Relaxed point defects in TiWC2 (I41/amd)

Each is one defect in a periodic cell, named by the atoms that it adds and removes. Nearby atoms may have rearranged, and its site needn't be the most stable one. Unless it was free, the lattice is the bulk crystal's, which may come from another functional.

One interstitial H atom (C8HTi4W4), relaxed in r2SCAN with the lattice free:
17
Lattice="2.1891 -2.1864 4.3606 0.0277 0.0169 -8.7265 4.3793 4.3294 -0.022" pbc="T T T"
C 2.232 2.133 -6.529
C 4.436 4.301 -6.536
C 2.165 -0.068 -4.383
C 4.429 2.115 -4.356
H 2.842 0.556 -3.756
C 2.215 2.121 -2.158
W 4.444 2.088 -2.199
C 4.412 4.298 -2.154
Ti 2.176 -0.076 -2.05
C 2.213 -0.05 -0.018
Ti 0.053 -0.043 0.033
Ti 4.374 0.022 0.002
W 2.46 2.085 -0.007
W 6.475 2.115 0.032
C 4.444 2.13 0.05
W 2.213 -0.006 2.096
Ti 4.43 2.121 2.243
